Relaxed surfaces of Mn8SiB10BeO24Te2 (P-4)

Miller indices refer to the conventional cell with roughly a = 8.0 Å, c = 8.0 Å. A slab's termination, or an adsorbate's site, needn't be the most stable one. Unless it was free, the lattice is the bulk crystal's, which may come from another functional.

A (110) slab (40 B, 4 Be, 32 Mn, 96 O, 4 Si and 8 Te atoms), relaxed in r2SCAN+U with the first 60 atoms held:
184
Lattice="11.3321 0 0 0 15.9876 0 0 0 25.6971" pbc="T T F"
O 6.196 4.805 11.135
O 6.196 12.799 11.135
O 0.685 0.863 11.213
O 2.876 1.671 11.209
O 10.813 4.801 11.153
O 8.509 5.417 11.217
O 0.685 8.857 11.213
O 2.876 9.665 11.209
O 10.813 12.795 11.153
O 8.509 13.411 11.217
O 5.146 0.893 11.276
O 5.146 8.887 11.276
B 7.155 5.883 11.441
B 9.878 5.923 11.447
B 7.155 13.876 11.441
B 9.878 13.917 11.447
B 1.432 2.071 11.469
B 4.241 2.111 11.504
B 1.432 10.065 11.469
B 4.241 10.105 11.504
Mn 10.68 0.329 12.651
Mn 10.68 8.323 12.651
Te 8.499 1.904 12.849
O 1.202 2.577 12.839
Mn 0.621 4.556 12.846
Te 2.833 6.09 12.849
O 6.86 6.323 12.806
Te 8.499 9.897 12.849
O 1.202 10.571 12.839
Mn 0.621 12.55 12.846
Te 2.833 14.084 12.849
O 6.86 14.317 12.806
O 4.464 2.577 12.858
Mn 5.045 4.556 12.851
O 10.138 6.323 12.891
O 4.464 10.571 12.858
Mn 5.045 12.55 12.851
O 10.138 14.317 12.891
Mn 6.319 0.329 13.046
Mn 6.319 8.323 13.046
B 1.425 2.111 14.193
B 4.234 2.071 14.228
B 7.12 5.923 14.25
B 1.425 10.105 14.193
B 4.234 10.065 14.228
B 7.12 13.917 14.25
B 9.843 5.883 14.256
B 9.843 13.876 14.256
O 0.52 0.893 14.421
O 0.52 8.887 14.421
O 4.981 0.863 14.484
O 2.791 1.671 14.488
O 6.185 4.801 14.544
O 8.489 5.417 14.48
O 4.981 8.857 14.484
O 2.791 9.665 14.488
O 6.185 12.795 14.544
O 8.489 13.411 14.48
O 10.802 4.805 14.562
O 10.802 12.799 14.562
Te 8.755 14.402 6.671
Mn 5.488 12.01 6.808
O 4.25 13.532 6.92
Mn 10.837 12.577 7.046
Te 3.217 9.619 7.098
O 1.069 13.982 7.126
Mn 0.63 9.381 7.216
O 6.748 10.655 7.187
O 10.427 10.638 7.273
Mn 11.173 15.485 7.305
B 4.037 13.376 8.221
B 7.048 10.209 8.423
B 9.957 10.149 8.54
B 1.39 13.767 8.522
O 8.517 9.802 8.683
O 10.838 0.989 8.774
O 6.396 8.8 8.789
O 10.66 8.807 8.765
O 6.303 1.035 8.884
O 8.562 1.57 8.939
O 0.585 4.788 8.935
O 5.16 4.843 8.946
O 2.87 5.33 8.907
O 0.439 12.691 8.915
O 5.128 12.721 8.898
O 2.77 13.289 8.865
B 9.93 1.938 9.029
B 7.227 1.99 9.07
B 1.495 5.787 9.079
B 4.2 5.777 9.113
Mn 8.595 15.158 9.225
Mn 2.808 11.207 9.26
O 1.139 15.035 9.279
O 4.333 15.343 9.336
O 1.249 7.048 9.408
O 10.18 3.207 9.493
Mn 2.855 3.279 9.487
O 6.943 3.268 9.472
Mn 8.636 7.977 9.472
O 4.411 7.06 9.554
O 6.746 11.098 9.594
O 10.214 11.075 9.666
Si 5.606 0.01 9.965
B 0.011 4.011 10.012
B 5.733 4.019 10.004
Si 5.715 8.035 9.985
Be 11.326 8 9.957
B 11.325 11.941 10.045
B 5.641 11.954 10.001
Be 0.065 15.93 10.017
O 4.613 3.144 10.478
O 1.129 3.166 10.508
O 6.931 7.065 10.543
O 6.891 15.079 10.497
Mn 2.707 15.489 10.483
O 1.171 11.179 10.566
O 4.501 11.187 10.577
Mn 8.454 11.412 10.589
O 10.108 7.118 10.661
O 10.101 15.133 10.654
Mn 8.584 3.506 10.814
Mn 2.636 7.749 10.753
Mn 8.414 11.5 14.883
Mn 3.03 15.743 14.944
O 6.897 7.139 15.044
O 6.89 15.112 15.036
O 1.165 3.193 15.12
O 4.495 3.185 15.131
Mn 8.544 3.418 15.108
O 10.107 7.085 15.2
Mn 2.96 7.495 15.213
O 1.053 11.138 15.22
O 4.537 11.16 15.189
O 10.067 15.059 15.154
Be 5.672 0.006 15.74
Si 11.284 0.041 15.713
B 5.673 3.947 15.652
B 0.025 3.96 15.696
Be 5.6 7.936 15.681
Si 0.06 8.003 15.732
B 5.655 12.005 15.685
B 11.265 12.013 15.693
O 6.784 3.082 16.031
O 10.252 3.105 16.103
O 1.255 15.053 16.143
O 6.818 11.201 16.204
Mn 2.811 11.272 16.211
O 10.055 11.262 16.225
Mn 8.362 15.97 16.225
O 4.417 15.042 16.289
Mn 2.858 3.213 16.437
O 4.526 7.041 16.418
O 1.333 7.349 16.361
Mn 8.403 7.165 16.472
B 9.771 9.984 16.627
B 1.466 13.771 16.584
B 4.17 13.781 16.618
B 7.068 9.931 16.668
O 0.538 4.727 16.799
O 5.228 4.697 16.782
O 2.895 5.295 16.832
O 10.696 9.029 16.813
O 8.436 9.564 16.758
O 0.506 12.837 16.751
O 5.081 12.782 16.762
O 2.796 13.323 16.79
O 6.338 0.813 16.932
O 10.602 0.806 16.908
O 6.16 8.983 16.923
O 8.482 1.808 17.013
B 7.041 2.155 17.157
B 4.276 5.773 17.175
B 9.95 2.215 17.274
B 1.628 5.382 17.476
O 6.572 2.644 18.424
Mn 5.825 7.491 18.392
Mn 5.036 1.388 18.48
O 10.25 2.661 18.51
Te 2.449 1.624 18.599
O 4.597 5.988 18.571
Mn 6.161 4.583 18.651
O 1.415 5.538 18.777
Mn 0.177 4.016 18.889
Te 8.243 6.408 19.026
